Relaxed structures: amorphous SiO2/HfO2 with an oxide layer of 50% Ag and 50% Ti

Each slab has the added oxide between SiO2 below and HfO2 above. Learned potentials melted, quenched and relaxed it. DFT then relaxed only its middle, for up to 12 steps.

A slab (Ag4Hf24O106Si24Ti4), relaxed in r2SCAN:
162
Lattice="10.5 0 0 0 10.5 0 0 0 29" pbc="T T F"
O 3.55 8.438 5.35
O 6.117 7.909 5.411
O 0.806 8.001 5.544
O 8.722 7.001 5.582
O 2.307 5.9 5.791
O 5.354 0.035 6.009
Si 2.321 7.546 5.972
Si 4.986 8.916 6.036
O 6.654 5.325 6.052
Si 7.18 6.887 6.142
O 6.625 2.439 6.413
Si 10.06 7.42 6.448
Si 6.469 0.862 6.934
O 7.717 10.283 6.877
O 0.992 3.598 6.985
Si 6.401 3.985 6.994
Si 1.484 5.181 7.039
O 0.138 6.085 7.209
O 9.618 8.591 7.5
O 4.889 4.062 7.564
O 7.299 7.582 7.627
O 2.421 7.739 7.586
O 4.834 8.659 7.642
Si 8.091 9.01 7.865
O 7.447 4.266 8.194
Si 1.266 2.675 8.319
O 2.571 5.163 8.265
O 0.709 1.144 8.432
Si 3.432 8.661 8.437
O 2.777 10.134 8.429
O 2.889 2.609 8.511
O 6.251 1.048 8.558
Si 3.678 4.028 8.631
O 7.85 9.683 9.339
Si 1.568 0.116 9.431
Ag 0.487 7.202 9.377
O 0.67 3.461 9.649
O 3.867 7.716 9.666
Si 7.786 4.441 9.771
Si 6.645 0.17 9.908
O 0.732 9.371 9.905
O 8.713 3.211 10.242
O 3.898 4.317 10.15
O 8.409 5.853 10.261
O 6.423 4.401 10.568
O 2.282 0.863 10.739
O 5.684 9.617 10.711
Si 10.178 3.147 10.923
O 6.825 1.333 11.049
O 2.221 6.604 11.249
Si 3.708 7.205 11.171
Si 5.011 4.501 11.26
Ag 9.584 9.794 11.304
O 0.018 1.651 11.533
O 10.244 6.782 11.585
O 4.739 6.053 11.738
Si 8.624 6.652 11.699
O 7.939 8.081 11.672
O 3.744 8.591 12.023
Si 1.585 1.444 12.096
O 4.957 3.131 12.109
O 10.282 4.101 12.219
Si 5.073 9.501 12.237
Si 5.911 1.83 12.328
Si 1.116 6.957 12.37
O 4.952 0.553 12.713
O 2.09 2.858 12.695
O 1.148 8.457 12.894
O 8.341 5.912 13.14
O 1.603 0.5 13.41
Ag 8.133 9.191 13.449
O 6.901 2.248 13.531
O 5.699 8.649 13.505
O 1.405 5.982 13.606
Hf 1.024 4.119 13.814
Ti 1.779 9.41 14.276
O 4.905 3.515 14.725
O 4.412 6.457 14.679
Si 4.815 8.041 14.792
O 3.442 8.912 14.856
Si 6.404 2.883 14.956
Hf 8.552 5.649 15.059
O 8.651 10.366 15.055
O 7.316 4.169 15.364
O 2.278 4.17 15.503
O 10.223 4.594 15.455
Ti 4.057 4.855 15.539
O 0.569 9.063 15.526
O 8.721 7.417 15.941
O 6.328 1.676 16.011
O 5.733 8.209 16.099
Ti 9.262 9.275 16.19
O 5.005 4.874 17.044
Hf 0.956 4.292 17.237
Ag 1.241 7.874 17.351
O 10.144 10.252 17.641
O 10.303 2.592 17.675
O 2.189 5.863 17.678
O 7.739 9.714 17.656
O 2.282 2.8 17.849
O 2.365 10.031 17.81
Hf 6.545 1.131 17.886
O 7.567 3.047 17.931
Hf 6.326 8.186 17.973
O 7.142 6.205 18.059
Hf 1.086 1.063 18.276
Ti 6.234 4.412 18.406
O 5.319 10.116 18.501
O 5.241 2.481 18.604
O 9.972 4.888 18.68
O 4.568 7.727 18.791
O 9.902 7.962 19.068
Hf 9.025 2.889 19.283
Hf 3.272 6.26 19.341
Hf 3.526 9.598 19.286
Hf 9.045 9.806 19.343
Hf 3.528 2.989 19.431
Hf 8.752 6.374 19.369
O 4.805 4.772 19.565
O 7.708 1.087 19.666
O 2.615 1.084 19.833
O 10.275 1.068 19.791
O 7.482 8.164 19.827
O 2.247 4.528 19.918
O 7.636 4.519 19.91
O 2.325 8.011 19.898
O 3.521 2.825 21.502
O 8.77 2.823 21.5
O 3.522 6.314 21.5
O 8.77 6.319 21.5
O 3.524 9.815 21.496
O 8.777 9.817 21.5
O 0.991 2.818 21.691
O 6.242 2.819 21.694
O 0.992 6.317 21.691
O 6.243 6.317 21.696
O 0.997 9.818 21.698
O 6.247 9.816 21.688
Hf 2.108 1.069 21.981
Hf 7.36 1.069 21.976
Hf 2.111 4.569 21.983
Hf 7.36 4.569 21.982
Hf 2.111 8.066 21.978
Hf 7.363 8.067 21.982
Hf 4.773 2.818 23.087
Hf 10.022 2.818 23.085
Hf 4.774 6.316 23.088
Hf 10.025 6.317 23.085
Hf 4.776 9.815 23.08
Hf 10.024 9.817 23.087
O 0.667 1.069 23.51
O 3.477 1.07 23.451
O 5.918 1.065 23.501
O 8.724 1.071 23.453
O 0.671 4.565 23.508
O 3.478 4.575 23.461
O 5.922 4.564 23.512
O 8.729 4.575 23.458
O 0.673 8.065 23.508
O 3.48 8.068 23.45
O 5.923 8.069 23.509
O 8.731 8.07 23.457

A slab (Ag4Hf24O106Si24Ti4), relaxed in r2SCAN:
162
Lattice="10.5 0 0 0 10.5 0 0 0 29" pbc="T T F"
O 10.174 3.996 5.413
O 0.719 6.55 5.481
O 10.313 9.225 5.574
O 7.575 3.194 5.715
O 9.475 1.37 5.804
O 2.319 4.42 5.792
O 6.128 1.006 5.891
Si 0.816 5 6.045
Si 9.132 2.937 6.122
O 4.923 3.544 6.066
Si 0.765 8.012 6.185
O 2.261 8.677 6.245
O 4.152 6.164 6.334
Si 6.217 2.586 6.392
Si 10.264 0.127 6.458
O 5.412 8.695 6.468
O 3.888 0.28 6.644
Si 3.755 4.588 6.564
O 1.303 0.606 6.674
Si 5.433 10.312 6.785
Si 2.505 10.096 7.047
Si 4.936 7.294 7.21
O 0.504 5.069 7.643
O 9.269 3.171 7.726
O 6.242 6.45 7.657
O 0.287 7.834 7.729
O 9.679 10.195 7.921
O 6.409 2.52 8.017
O 3.454 4.271 8.128
O 8.171 8.088 8.079
O 6.099 10.469 8.268
Si 9.75 4.507 8.511
O 4.032 7.667 8.514
Si 9.619 8.668 8.479
O 1.334 2.57 8.597
O 8.523 5.543 8.637
O 2.544 9.824 8.639
Si 7.463 6.754 8.65
Si 6.594 1.3 9.079
Si 2.832 3.092 9.051
O 3.751 1.784 9.207
O 8.152 1.048 9.505
Si 3.363 8.753 9.544
O 10.181 4.128 10.017
O 9.951 8.614 10.025
Si 0.762 2.929 10.105
O 6.979 7.054 10.203
O 4.353 9.791 10.316
Si 4.299 0.913 10.481
O 5.834 1.426 10.489
O 2.237 3.513 10.561
O 2.497 7.986 10.668
O 0.049 1.659 10.808
Si 8.944 1.238 10.898
O 8.174 2.437 11.599
Si 9.693 8.84 11.588
O 3.54 1.291 11.836
Si 7.309 6.973 11.819
O 9.05 10.343 11.761
O 8.767 7.643 12.095
O 7.356 5.412 12.211
Si 2.102 8.077 12.261
O 0.6 8.757 12.363
Ti 7.754 3.712 12.793
O 6.35 7.827 12.842
O 2.32 6.71 13.043
O 3.013 9.17 13.019
Hf 3.743 0.364 13.537
Ag 0.246 0.813 13.501
O 6.327 2.964 13.625
O 9.243 3.627 13.729
O 5.523 10.194 13.703
Ag 1.706 4.926 13.901
Si 6.41 8.906 14.11
O 7.887 9.456 14.456
O 3.931 2.428 14.602
Ag 3.891 7.111 14.647
O 2.228 0.676 14.898
O 1.245 3.082 14.935
Si 5.502 2.886 15.009
O 9.491 1.251 15.363
Si 2.495 2.196 15.433
O 5.753 8.219 15.459
O 8.214 5.125 15.632
O 9.884 8.28 15.575
Hf 9.593 3.369 15.675
O 5.454 4.348 15.664
Ti 8.999 10.031 15.839
O 6.08 1.673 15.913
O 0.195 5.224 15.981
Ti 9.335 6.612 16.117
Ag 1.521 8.426 16.452
O 2.693 2.276 17.032
O 8.078 3.14 17.124
Hf 6.744 4.929 17.109
O 7.702 6.945 17.192
O 7.697 9.88 17.159
O 10.141 10.328 17.513
O 0.103 3.084 17.643
O 5.271 6.459 17.634
Hf 6.133 8.382 17.558
O 5.215 10.256 17.672
Ti 6.263 1.44 17.764
O 2.268 6.742 17.826
O 10.061 6.694 17.82
O 5.557 3.131 17.95
Hf 0.931 5.182 17.936
O 2.276 9.992 17.898
Hf 1.136 1.175 18.092
O 2.544 4.533 18.937
O 7.711 1.374 18.991
Hf 8.944 3.138 19.016
O 7.759 4.907 18.972
Hf 3.813 6.376 19.042
Hf 3.881 3.066 19.137
Hf 8.854 10.056 19.062
Hf 3.766 10.235 19.127
Hf 8.641 6.812 19.223
O 7.399 8.445 19.24
O 4.588 8.317 19.381
O 2.508 1.468 19.493
O 5.045 1.324 19.579
O 10.19 1.335 19.599
O 10.255 4.832 19.587
O 4.913 4.808 19.705
O 9.963 8.409 19.67
O 3.733 3.11 21.247
O 3.725 6.596 21.25
O 3.732 10.1 21.249
O 8.984 10.099 21.25
O 8.984 3.112 21.251
O 8.975 6.596 21.252
O 1.008 3.101 21.442
O 6.259 3.105 21.444
O 1.002 6.598 21.446
O 1.008 10.096 21.438
O 6.254 10.101 21.445
O 6.251 6.604 21.451
Hf 10.394 1.348 21.732
Hf 5.143 1.354 21.733
Hf 10.384 4.848 21.737
Hf 5.138 4.852 21.736
Hf 10.389 8.347 21.734
Hf 5.138 8.351 21.737
Hf 2.475 3.101 22.829
Hf 7.726 3.104 22.834
Hf 2.47 6.596 22.833
Hf 7.721 6.601 22.837
Hf 2.474 10.097 22.829
Hf 7.724 10.101 22.831
O 3.766 1.353 23.198
O 9.017 1.353 23.198
O 3.762 4.85 23.207
O 9.011 4.852 23.212
O 3.762 8.349 23.204
O 9.014 8.349 23.202
O 1.327 1.347 23.256
O 6.577 1.352 23.259
O 1.32 4.848 23.263
O 6.571 4.852 23.266
O 1.323 8.349 23.262
O 6.573 8.356 23.267

A slab (Ag4Hf24O106Si24Ti4), relaxed in r2SCAN:
162
Lattice="10.5 0 0 0 10.5 0 0 0 29" pbc="T T F"
O 3.506 0.895 5.378
O 6.03 0.002 5.505
O 0.724 1.404 5.528
O 8.492 1.073 5.606
O 3.828 8.836 5.817
Si 4.524 10.298 6.041
Si 2.151 1.126 6.261
Si 9.848 1.529 6.386
O 7.426 4.479 6.434
O 1.508 7.546 6.378
Si 7.138 0.727 6.451
O 4.62 3.964 6.49
O 1.972 4.996 6.587
O 9.909 5.659 6.669
O 9.697 3.078 6.792
Si 2.565 8.672 6.861
O 6.497 2.115 7.022
O 1.912 10.171 6.983
Si 6.124 3.7 7.093
Si 8.919 4.444 7.14
Si 0.924 6.165 7.053
O 2.488 2.455 7.157
Si 3.104 3.962 7.157
O 7.571 10.186 7.635
O 4.598 0.019 7.679
O 9.974 0.565 7.699
O 3.237 8.404 8.336
Si 8.942 10.105 8.517
O 6.092 4.233 8.637
O 3.309 4.565 8.623
O 0.801 6.593 8.622
O 8.658 4.427 8.759
O 9.435 8.549 8.751
Si 4.135 9.627 8.964
Si 0.038 7.672 9.54
Si 7.323 4.476 9.688
O 3.413 0.283 9.871
O 8.543 0.111 9.982
O 1.167 8.674 10.101
O 5.137 9.044 10.08
O 2.723 2.689 10.241
Si 3.291 4.201 10.189
O 6.814 5.879 10.333
Si 2.719 1.255 10.94
O 7.589 3.494 10.949
O 9.874 7 10.861
O 4.707 4.38 11.003
O 2.214 5.131 10.961
O 4.42 6.895 11.18
O 1.324 0.454 11.279
Si 5.542 5.75 11.373
Si 4.515 8.469 11.498
Si 1.509 9.358 11.506
Si 8.181 0.23 11.554
O 6.802 1.147 11.873
O 3.033 9.004 11.908
O 9.128 1.508 12.037
Si 7.795 2.485 12.218
O 8.198 9.319 12.315
Si 10.254 7.222 12.421
O 3.213 1.574 12.503
Si 1.864 4.954 12.524
O 0.478 8.717 12.637
O 1.307 3.437 12.738
O 5.506 8.815 12.707
O 6.253 6.032 12.793
O 0.76 6.058 12.905
Hf 7.154 7.75 13.279
O 9.021 6.953 13.401
Si 2.021 2.168 13.489
O 3.099 5.269 13.488
O 7.693 3.142 13.67
Ag 5.521 0.457 13.814
O 1.015 1.025 13.999
Ag 9.455 4.994 14.527
O 8.508 0.592 14.593
Ti 10.075 10.362 14.652
O 2.545 2.83 14.893
Si 3.478 5.639 15.03
O 3.979 7.186 15.046
O 6.865 7.496 15.176
O 5.884 2.011 15.475
O 9.935 3.093 15.457
O 4.599 4.558 15.465
Hf 7.884 2.264 15.65
Ag 6.836 5.276 15.661
O 9.748 8.939 15.727
Ag 0.453 7.115 15.982
Ti 5.3 8.023 16.019
O 5.539 9.807 15.999
Ti 0.94 2.308 16.117
O 2.19 5.575 16.064
O 0.036 0.693 16.3
Hf 4.212 2.669 16.277
O 2.652 1.306 16.776
O 7.627 3.717 17.087
O 7.914 0.92 17.291
O 0.987 3.316 17.708
O 5.252 7.444 17.684
Hf 9.468 9.955 17.674
O 3.781 3.925 17.824
O 7.671 8.98 17.832
Hf 6.092 10.444 17.849
O 0.904 8.992 17.861
O 5.098 1.734 18.111
Hf 2.083 5.201 18.105
O 4.066 9.632 18.117
Hf 2.299 10.491 18.292
O 0.411 6.207 18.434
O 7.944 6.178 18.633
O 0.066 0.834 18.808
Hf 7.744 4.317 18.954
O 2.851 6.849 19.026
Ti 4.36 8.028 19.324
O 2.554 1.576 19.54
Hf 4.171 2.902 19.482
Hf 0.878 7.805 19.508
Hf 7.486 7.876 19.504
Hf 0.677 2.515 19.598
O 9.482 8.759 19.712
O 6.03 9.557 19.735
O 9.481 3.724 19.809
O 5.946 3.924 19.822
O 2.328 4.079 19.88
O 2.405 9.178 19.946
O 5.704 7.148 20.089
O 0.691 0.508 21.495
O 4.186 0.505 21.499
O 7.69 0.506 21.501
O 0.692 5.756 21.491
O 4.178 5.757 21.492
O 7.682 5.756 21.488
O 0.692 3.23 21.694
O 4.189 3.229 21.692
O 7.694 3.231 21.689
O 0.686 8.482 21.687
O 4.185 8.481 21.693
O 7.687 8.48 21.684
Hf 2.44 4.347 21.98
Hf 5.939 4.346 21.973
Hf 9.443 4.345 21.976
Hf 2.435 9.598 21.98
Hf 5.937 9.598 21.983
Hf 9.438 9.598 21.979
Hf 0.692 1.759 23.083
Hf 4.191 1.761 23.083
Hf 7.692 1.763 23.083
Hf 0.685 7.012 23.077
Hf 4.183 7.008 23.077
Hf 7.684 7.01 23.072
O 5.933 5.717 23.442
O 9.436 5.72 23.443
O 2.438 0.467 23.455
O 5.94 0.468 23.456
O 9.445 0.467 23.453
O 2.442 2.91 23.51
O 5.943 2.91 23.503
O 9.441 2.911 23.51
O 2.436 5.718 23.454
O 2.432 8.16 23.507
O 5.937 8.158 23.505
O 9.433 8.16 23.504

A slab (Ag4Hf24O106Si24Ti4), relaxed in r2SCAN:
162
Lattice="10.5 0 0 0 10.5 0 0 0 28" pbc="T T F"
O 4.682 3.587 5.019
O 3.889 1.062 5.104
O 7.399 4.626 5.131
O 5.248 6.187 5.097
O 4.439 8.883 5.193
O 0.279 1.008 5.536
O 2.062 2.992 5.456
Si 5.783 4.693 5.515
Si 3.622 2.554 5.742
O 9.86 3.636 5.707
O 8.658 9.953 5.792
O 9.553 6.292 5.865
Si 5.192 7.603 5.891
Si 4.602 10.347 5.901
Si 0.587 2.57 6.028
Si 8.778 4.847 6.032
O 6.201 0.14 6.068
O 6.732 8.081 6.168
O 0.325 8.695 6.303
Si 10.162 10.208 6.333
Si 7.301 9.563 6.571
Si 10.303 7.266 6.957
O 5.727 4.439 7.107
O 4.367 7.405 7.262
O 3.867 2.398 7.362
O 4.069 10.345 7.446
O 0.714 2.523 7.644
O 8.222 4.952 7.578
O 1.017 6.368 7.573
O 10.142 0.188 7.887
O 9.318 7.638 8.201
O 7.586 9.566 8.174
Si 6.739 4.906 8.265
Si 4.22 1.172 8.388
Si 10.347 1.604 8.655
Si 4.479 6.776 8.735
O 8.912 2.279 8.917
O 5.897 6.066 8.944
O 3.114 5.963 9.126
Si 1.567 6.538 9.088
O 5.565 1.403 9.204
Si 8.518 8.658 9.174
O 3.044 0.996 9.479
O 1.474 8.109 9.451
O 7.06 3.945 9.565
O 4.673 8.016 9.768
O 0.57 1.587 10.063
O 7.418 7.958 10.109
Si 8.137 2.892 10.209
O 0.713 5.733 10.223
O 9.668 9.277 10.161
Si 1.942 1.006 10.642
Si 5.957 8.383 10.699
Si 0.655 8.828 10.674
Si 5.929 1.052 10.768
O 5.939 9.969 10.933
O 7.378 1.689 10.974
O 1.578 10.035 11.168
Ag 2.573 4.24 11.254
O 9.174 3.398 11.358
O 4.926 1.714 11.825
O 2.402 2.034 11.8
Si 0.23 6.166 11.778
O 0.556 7.743 11.875
O 5.793 7.604 12.075
O 9.204 5.862 12.223
O 0.955 5.082 12.743
Si 3.67 1.68 12.86
Ti 9.414 4.192 12.994
O 3.257 0.221 13.37
Si 6.108 7.853 13.636
O 6.822 9.322 13.841
O 3.668 2.917 13.892
O 7.906 3.874 13.908
O 6.944 6.567 14.134
O 0.345 10.393 14.057
Ag 2.576 5.024 14.312
O 4.719 7.947 14.414
O 5.287 1.031 14.718
O 10.283 3.345 14.733
Hf 2.11 10.082 14.861
O 7.87 0.805 15.002
O 2.114 7.987 14.978
Si 6.442 10.456 14.972
O 9.545 7.997 15.174
Ti 6.807 5.304 15.445
Hf 9.535 9.95 15.4
Hf 8.436 2.736 15.59
O 2.14 1.543 15.74
O 5.814 3.765 15.667
Hf 4.313 2.416 15.853
O 3.232 5.906 16.235
Hf 0.586 7.379 16.181
Hf 3.954 7.744 16.184
O 9.977 1.42 16.321
Ti 0.911 2.846 16.252
O 8.36 4.833 16.303
O 6.249 9.647 16.359
O 0.573 5.351 16.6
O 5.866 6.398 16.605
O 0.77 9.495 16.578
O 3.323 9.719 16.578
O 2.631 3.53 17.067
O 5.162 1.449 17.375
O 8.939 9.887 17.446
O 7.939 2.536 17.521
O 10.454 3.119 17.929
O 9.631 7.206 17.913
O 2.037 7.549 17.853
Hf 2.342 5.385 17.973
Hf 9.452 5.023 18.109
O 4.687 8.206 18.133
Hf 5.69 10.092 18.227
Hf 9.267 1.272 18.317
Hf 2.173 9.528 18.289
Hf 5.862 6.604 18.575
Ag 5.951 3.079 18.678
O 7.152 8.22 18.743
Ti 8.857 8.616 18.73
Ag 3.131 2.381 18.933
O 0.554 0.178 19.003
O 4.129 5.544 18.983
O 7.559 5.463 18.979
O 3.82 0.057 19.059
O 7.477 0.372 19.091
O 0.636 5.41 19.115
O 2.257 4.028 20.664
O 5.755 4.028 20.664
O 9.251 4.03 20.667
O 2.266 9.279 20.661
O 5.768 9.278 20.665
O 9.262 9.28 20.661
O 2.259 1.308 20.854
O 5.76 1.306 20.861
O 9.259 1.31 20.858
O 2.26 6.557 20.858
O 5.762 6.557 20.861
O 9.261 6.558 20.859
Hf 0.509 0.195 21.14
Hf 4.009 0.194 21.144
Hf 7.51 0.194 21.148
Hf 0.509 5.444 21.147
Hf 4.01 5.444 21.145
Hf 7.509 5.443 21.149
Hf 2.257 2.779 22.248
Hf 5.756 2.781 22.25
Hf 2.263 8.032 22.246
Hf 9.263 8.031 22.248
Hf 9.256 2.78 22.251
Hf 5.764 8.031 22.251
O 0.502 4.075 22.621
O 4.005 4.079 22.622
O 7.5 4.076 22.625
O 0.512 9.327 22.613
O 4.014 9.33 22.622
O 7.515 9.327 22.624
O 0.509 1.632 22.671
O 4.004 1.636 22.67
O 7.508 1.633 22.675
O 0.513 6.885 22.675
O 4.012 6.887 22.67
O 7.514 6.883 22.676

A slab (Ag4Hf24O106Si24Ti4), relaxed in r2SCAN:
162
Lattice="10.5 0 0 0 10.5 0 0 0 29" pbc="T T F"
O 6.951 3.549 5.402
O 6.337 0.711 5.472
O 8.089 6.135 5.728
O 4.456 2.57 5.773
O 9.718 8.455 5.785
Si 6.037 2.273 5.914
O 1.895 8.942 5.936
O 7.079 8.586 5.954
O 0.237 0.528 6.079
Si 8.378 7.651 6.32
O 2.039 2.406 6.409
Si 7.242 4.876 6.375
Si 0.393 9.435 6.378
O 4.548 9.423 6.444
Si 6.135 9.835 6.393
O 3.613 6.975 6.464
O 5.799 5.492 6.768
Si 3.227 8.515 6.791
O 9.952 2.892 6.9
Si 0.662 1.818 6.985
Si 3.451 2.865 7.028
O 3.433 4.455 7.31
Si 4.321 5.8 7.334
O 6.229 2.314 7.511
O 8.01 4.345 7.719
O 8.595 7.397 7.907
O 6.647 10.227 7.891
O 0.296 9.447 7.991
Si 8.977 3.139 8.183
O 3.767 2.085 8.446
O 2.76 8.645 8.365
Si 6.831 1.205 8.512
O 0.946 1.65 8.596
O 8.358 1.677 8.614
O 4.397 6.359 8.831
Si 1.286 8.733 9.053
O 0.512 7.299 9.229
Ag 1.752 5.294 9.327
Si 9.347 7.327 9.299
O 9.86 3.49 9.494
O 5.896 1.225 9.819
Si 4.475 2.033 9.925
Si 0.645 2.549 9.941
O 8.851 5.988 10.02
O 8.904 8.679 10.083
O 1.26 9.641 10.35
O 1.855 3.433 10.427
Si 4.136 6.902 10.418
O 4.965 3.379 10.671
O 2.606 7.233 10.672
O 3.496 1.155 10.883
O 5.191 8.085 10.936
O 0.168 1.45 11.095
O 4.536 5.735 11.463
Si 0.532 10.452 11.493
Si 8.436 5.723 11.572
O 7.031 4.872 11.654
Si 8.519 8.794 11.654
Si 5.453 4.475 11.768
Ag 1.251 5.813 11.944
O 7.13 9.591 11.917
O 8.254 7.265 12.118
O 9.819 9.654 12.232
Si 5.681 8.895 12.261
Si 3.404 0.592 12.374
O 9.607 4.989 12.361
O 4.514 9.973 12.63
O 1.826 10.47 12.617
O 5.089 4.013 13.302
O 3.402 1.69 13.543
O 5.945 8.111 13.682
O 2.088 4.45 13.854
Ag 8.847 3.977 14.019
Ti 3.594 3.384 14.191
O 8.539 7.973 14.502
Ti 1.234 10.125 14.496
O 10.331 0.782 14.749
O 0.704 8.442 14.656
Si 6.967 8.155 14.976
Si 1.329 4.897 15.24
O 10.468 5.783 15.181
Ti 9.919 7.515 15.515
Ag 4.653 6.002 15.647
O 8.428 2.895 15.752
O 6.968 9.55 15.799
O 2.355 10.248 15.77
O 0.877 3.411 15.889
O 6.694 6.795 15.855
Ti 9.997 2.008 15.995
O 3.56 3.395 15.961
O 2.427 5.911 15.955
O 9.045 7.795 17.159
O 8.854 1.203 17.409
O 0.821 1.349 17.43
O 1.005 8.253 17.52
O 6.275 1.357 17.593
Hf 2.249 2.888 17.629
O 6.277 4.673 17.554
O 8.832 4.793 17.587
O 3.58 8.295 17.557
O 3.4 1.199 17.704
Hf 7.622 3.049 17.744
Hf 7.381 10.123 17.696
Hf 7.522 6.421 17.823
Hf 2.262 6.66 17.854
Hf 2.403 9.943 17.85
O 1.337 4.793 17.951
O 6.529 8.266 17.994
O 3.771 3.247 18.973
O 3.854 6.322 19.043
Hf 10.155 1.19 19.128
Hf 4.896 1.29 19.104
Hf 10.189 4.747 19.127
Hf 10.128 8.198 19.073
Hf 4.936 8.254 19.137
O 8.981 9.875 19.065
O 9.028 2.949 19.24
Hf 5.091 4.705 19.191
O 9.021 6.526 19.366
O 3.806 9.971 19.388
O 1.06 2.844 19.533
O 1.047 10.037 19.496
O 6.274 10.156 19.536
O 6.321 2.993 19.587
O 6.343 6.397 19.594
O 1.071 6.635 19.584
O 5.153 1.251 21.235
O 10.405 1.251 21.228
O 5.154 4.751 21.236
O 10.405 4.752 21.23
O 5.155 8.25 21.235
O 10.405 8.25 21.23
O 2.432 1.246 21.43
O 7.68 1.246 21.431
O 2.432 4.746 21.429
O 7.681 4.747 21.43
O 2.433 8.246 21.427
O 7.683 8.245 21.431
Hf 1.32 2.996 21.713
Hf 6.568 2.996 21.719
Hf 1.319 6.496 21.713
Hf 6.569 6.496 21.719
Hf 1.32 9.996 21.714
Hf 6.569 9.995 21.72
Hf 3.905 1.245 22.82
Hf 9.157 1.245 22.814
Hf 3.904 4.745 22.819
Hf 9.156 4.746 22.815
Hf 3.904 8.244 22.818
Hf 9.157 8.244 22.817
O 2.759 2.997 23.241
O 5.201 2.998 23.193
O 8.012 2.996 23.241
O 10.452 2.997 23.186
O 2.759 6.496 23.24
O 5.2 6.499 23.193
O 8.011 6.495 23.244
O 10.453 6.499 23.188
O 2.76 9.995 23.242
O 5.2 9.998 23.192
O 8.012 9.995 23.242
O 10.452 10 23.187

A slab (Ag4Hf24O106Si24Ti4), relaxed in r2SCAN:
162
Lattice="10.5 0 0 0 10.5 0 0 0 29" pbc="T T F"
O 7.549 8.555 5.378
O 10.416 8.448 5.515
O 9.002 6.321 5.56
O 5.518 10.246 5.723
O 6.22 2.295 5.91
Si 8.935 7.883 5.92
O 3.552 1.296 6.02
O 8.865 1.651 6.103
O 2.268 9.375 6.131
O 0.997 1.225 6.248
O 2.024 6.709 6.172
O 0.493 4.634 6.318
Si 5.123 1.172 6.4
O 8.237 4.099 6.37
Si 1.264 8.144 6.419
Si 6.49 9.203 6.457
Si 7.66 2.62 6.622
Si 9.44 5.14 6.588
Si 2.34 0.419 6.654
Si 1.809 5.321 7.038
Si 10.136 1.412 7.073
O 3.163 4.462 7.341
O 5.609 8.139 7.313
O 8.773 8.165 7.528
O 7.305 10.165 7.505
O 9.89 0.076 7.951
O 5.156 1.197 8.038
O 0.75 8.021 7.968
O 10.246 2.674 8.102
O 9.471 5.821 8.066
O 7.465 2.416 8.226
Si 8.641 9.618 8.23
O 2.434 0.303 8.264
O 1.423 5.681 8.591
O 5.323 3.706 8.738
Si 4.047 4.688 8.733
O 4.529 6.225 8.744
Si 0.167 6.698 8.764
Si 5.025 7.752 8.789
Si 6.013 2.256 8.935
O 3.753 8.69 9.205
Si 2.859 9.977 9.61
Si 10.433 2.595 9.715
O 8.44 9.612 9.822
O 6.145 7.691 9.946
O 1.51 2.694 10.044
O 3.312 4.521 10.165
O 9.972 1.181 10.321
O 10.43 7.225 10.278
O 1.555 9.339 10.342
O 6.184 1.717 10.405
O 9.698 3.793 10.519
O 3.556 0.473 10.69
Si 9.049 0.071 10.979
Si 2.336 3.635 11.061
Si 0.579 8.407 11.19
O 6.129 9.662 11.433
Si 6.162 8.045 11.537
Si 6.37 0.707 11.655
O 9.938 9.48 11.83
O 7.971 0.767 11.945
O 1.26 4.516 11.971
O 3.211 2.736 12.062
Si 10.123 4.097 12.077
Si 3.658 1.176 12.175
O 7.409 7.395 12.321
O 4.814 7.703 12.383
O 1.057 7.909 12.648
O 5.228 1.209 12.683
O 9.209 5.215 12.719
O 10.131 2.654 12.837
O 2.739 0.432 13.227
Ti 0.055 9.014 13.844
Ag 2.261 5.476 13.906
Hf 8.084 6.382 13.95
O 0.296 0.382 14.194
Si 9.95 1.794 14.216
Ti 4.739 7.858 14.234
O 8.424 1.419 14.471
Ag 7.329 3.195 14.646
O 9.281 8.031 14.58
O 6.779 5.15 14.789
O 4.089 6.313 14.896
O 6.363 7.585 15.039
O 3.936 9.26 15.04
Hf 2.428 0 15.125
O 1.183 8.707 15.252
O 0.12 2.723 15.36
O 9.574 5.595 15.356
Ag 7.255 0.79 16.03
O 2.944 1.521 16.122
O 1.427 5.459 16.16
Hf 0.239 7.112 16.244
Hf 5.62 6.01 16.315
Ti 10.412 4.198 16.354
O 6.11 0.182 17.519
Ag 7.754 9.096 17.537
O 9.015 4.122 17.6
O 6.252 4.508 17.62
O 4.14 6.664 17.609
O 0.884 0.503 17.676
O 9.307 6.908 17.653
O 6.71 6.998 17.775
O 1.02 3.723 17.87
O 1.339 7.276 17.915
Hf 2.341 1.864 18.015
O 3.576 3.625 18.214
Hf 2.487 5.464 18.315
Ti 7.999 5.573 18.344
O 3.605 0.718 18.937
O 9.252 9.095 19.183
Hf 5.448 0.362 19.301
Hf 5.221 3.923 19.339
Hf 5.275 7.109 19.347
Hf 10.391 0.233 19.386
O 9.2 1.894 19.395
Hf 10.465 7.468 19.446
Hf 10.168 3.563 19.473
O 6.156 2.185 19.826
O 1.183 5.548 19.849
O 9.079 5.483 19.758
O 3.93 5.585 19.798
O 5.984 8.949 19.829
O 1.233 2.098 19.879
O 6.52 5.562 19.871
O 1.15 9.044 19.961
O 5.232 0.297 21.542
O 10.483 0.296 21.534
O 5.227 3.8 21.545
O 10.479 3.804 21.535
O 5.229 7.297 21.544
O 10.48 7.296 21.534
O 2.51 0.292 21.733
O 7.757 0.295 21.735
O 2.507 3.792 21.736
O 7.754 3.796 21.739
O 2.507 7.292 21.738
O 7.756 7.295 21.74
Hf 1.397 2.041 22.018
Hf 6.644 2.044 22.028
Hf 1.394 5.542 22.021
Hf 6.642 5.546 22.03
Hf 1.397 9.041 22.019
Hf 6.645 9.045 22.028
Hf 3.979 0.291 23.126
Hf 9.233 0.293 23.12
Hf 3.978 3.791 23.129
Hf 9.232 3.795 23.122
Hf 3.979 7.291 23.129
Hf 9.233 7.293 23.123
O 0.027 2.047 23.488
O 2.833 2.04 23.55
O 5.275 2.045 23.5
O 8.088 2.044 23.549
O 0.026 5.547 23.495
O 5.273 5.546 23.503
O 0.027 9.043 23.491
O 5.275 9.044 23.499
O 2.832 5.54 23.551
O 8.085 5.545 23.553
O 2.833 9.043 23.55
O 8.087 9.046 23.551
